Relaxed surfaces of Al2SSe (R3m)

Miller indices refer to the conventional cell with roughly a = 3.7 Å, c = 26.3 Å. A slab's termination, or an adsorbate's site, needn't be the most stable one. Unless it was free, the lattice is the bulk crystal's, which may come from another functional.

A (0001) slab (4 Al, 2 S and 2 Se atoms), relaxed in r2SCAN with the first 4 atoms held:
8
Lattice="3.6666 0 0 -1.8333 3.1753 0 0 0 27.0545" pbc="T T F"
Al 0 2.117 10.545
Se 0 0 11.728
S 0 2.117 15.327
Al 1.833 1.058 16.326
S 0 0 6.96
Al 0 2.117 7.959
Al 1.833 1.058 18.912
Se 0 2.117 20.095

A (1 0 -1 10) slab (14 Al, 7 S and 7 Se atoms), relaxed in r2SCAN with the first 12 atoms held:
28
Lattice="3.6666 0 0 0 13.4921 0 0 0 27.5059" pbc="T T F"
Se 0 11.716 10.898
Al 0 7.718 12.542
Al 1.833 11.813 12.482
S 1.833 6.268 12.669
Se 1.833 0.715 12.867
Al 0 0.812 14.451
Al 1.833 10.209 14.511
S 0 8.759 14.638
Se 0 3.206 14.837
Al 1.833 3.303 16.42
Al 0 12.7 16.48
S 1.833 11.25 16.608
Se 0 6.047 7.132
S 1.833 2.686 7.513
Al 0 3.721 8.124
Al 1.833 6.743 8.517
Se 1.833 9.16 8.853
S 0 3.881 10.507
Al 0 9.295 10.46
Al 1.833 5.252 10.598
Se 1.833 5.768 16.821
Al 1.833 1.637 18.431
Al 0 5.711 18.384
S 0 0.198 18.568
Se 0 7.747 19.77
Al 0 3.972 20.299
S 1.833 2.517 20.577
Al 1.833 6.282 20.691

A (10-17) slab (14 Al, 7 S and 7 Se atoms), relaxed in r2SCAN with the first 12 atoms held:
28
Lattice="3.6666 0 0 -1.8333 11.1759 0 0 0 29.7596" pbc="T T F"
Se 1.833 1.163 11.715
S 1.833 6.665 12.498
Al 0 8.115 12.628
Al 0 0.98 13.291
Se 0 3.268 14.092
S 0 8.77 14.875
Al 1.833 10.22 15.005
Al 1.833 3.085 15.668
Se 1.833 5.374 16.469
S 1.833 10.875 17.252
Al 1.833 1.149 17.383
Al 0 5.19 18.045
S 1.833 4.048 6.797
Se 0 7.423 7.011
Al 0 4.959 7.581
Al 1.833 7.866 8.494
Se 1.833 10.186 9.251
S 0 4.695 9.955
Al 1.833 6.026 10.283
Al 0 10.031 10.855
Se 0 7.544 18.878
S 1.833 1.751 19.61
Al 0 3.194 19.733
Al 1.833 7.198 20.405
S 0 3.671 21.999
Al 1.833 5.153 21.989
Se 1.833 8.955 22.131
Al 0 7.345 22.777
